Relaxed structures: In0.375Ga0.625As/AlAs0.8125Sb0.1875 on In0.25Ga0.75As(001)

Each layer is strained to the substrate's lattice, and an alloy is one quasirandom cell.

A superlattice of the two layers (Al24As44Ga15In9Sb4), relaxed in r2SCAN:
96
Lattice="8.1459 0 0 0 8.1459 0 0 0 34.8762" pbc="T T T"
Ga 4.073 0.043 0.712
Ga 4.073 4.026 0.691
Ga 0 4.105 0.652
In 0 8.117 0.711
As 2.03 4.142 2.068
As 6.116 4.142 2.068
As 2.144 8.07 2.198
As 6.002 8.07 2.198
Ga 2.078 6.064 3.607
Ga 6.068 6.064 3.607
In 2.059 2.075 3.658
In 6.087 2.075 3.658
As 0 6.101 4.959
As 4.073 5.997 5.089
As 0 2.028 5.197
As 4.073 2.141 5.284
In 0 4.128 6.685
Ga 4.073 4.113 6.687
In 0 8.076 6.69
In 4.073 8.097 6.683
As 2.142 4.098 8.191
As 6.004 4.098 8.191
As 2.04 8.136 8.309
As 6.106 8.136 8.309
Ga 2.073 2.08 9.634
Ga 6.073 2.08 9.634
Ga 2.075 6.08 9.634
Ga 6.071 6.08 9.634
As 0 6.005 10.943
As 0 2.156 10.988
As 4.073 2.043 11.109
As 4.073 6.109 11.063
In 0 8.126 12.446
Ga 0 4.114 12.471
Ga 4.073 4.111 12.487
Ga 4.073 8.112 12.488
As 2.036 4.168 13.876
As 6.11 4.168 13.876
As 2.123 8.054 13.952
As 6.023 8.054 13.952
In 2.067 2.058 15.408
In 6.079 2.058 15.408
Ga 2.053 6.092 15.412
Ga 6.093 6.092 15.412
As 0 6.105 16.828
As 4.073 6.088 16.86
As 0 2.037 16.965
As 4.073 2.049 17.048
Al 0 4.084 18.28
Al 4.073 4.11 18.343
Al 0 8.131 18.274
Al 4.073 8.104 18.313
As 2.015 4.075 19.705
As 6.131 4.075 19.705
As 2.021 8.14 19.693
As 6.125 8.14 19.693
Al 2.038 2.032 21.118
Al 6.108 2.032 21.118
Al 1.944 6.11 21.075
Al 6.202 6.11 21.075
As 0 2.034 22.512
As 0 6.109 22.549
As 4.073 2.034 22.557
Sb 4.073 6.109 22.586
Al 0 0.011 23.924
Al 0 4.059 23.925
Al 4.073 0.101 24.08
Al 4.073 3.969 24.08
As 1.977 0.017 25.397
As 6.169 0.017 25.397
As 1.978 4.054 25.401
As 6.168 4.054 25.401
Al 1.914 2.033 26.807
Al 6.232 2.033 26.807
Al 1.93 6.111 26.79
Al 6.216 6.111 26.79
As 0 2.033 28.314
Sb 4.073 2.024 28.293
As 0 6.111 28.321
Sb 4.073 6.119 28.307
Al 0 0.022 29.732
Al 0 4.049 29.724
Al 4.073 0.007 29.94
Al 4.073 4.063 29.901
As 1.972 0.033 31.237
As 6.174 0.033 31.237
As 1.99 4.037 31.204
As 6.156 4.037 31.204
Al 1.923 6.093 32.547
Al 6.223 6.093 32.547
Al 2.019 2.051 32.69
Al 6.127 2.051 32.69
As 0 6.03 34.021
Sb 4.073 6.113 34.026
As 4.073 2.031 34.114
As 0 2.118 34.092
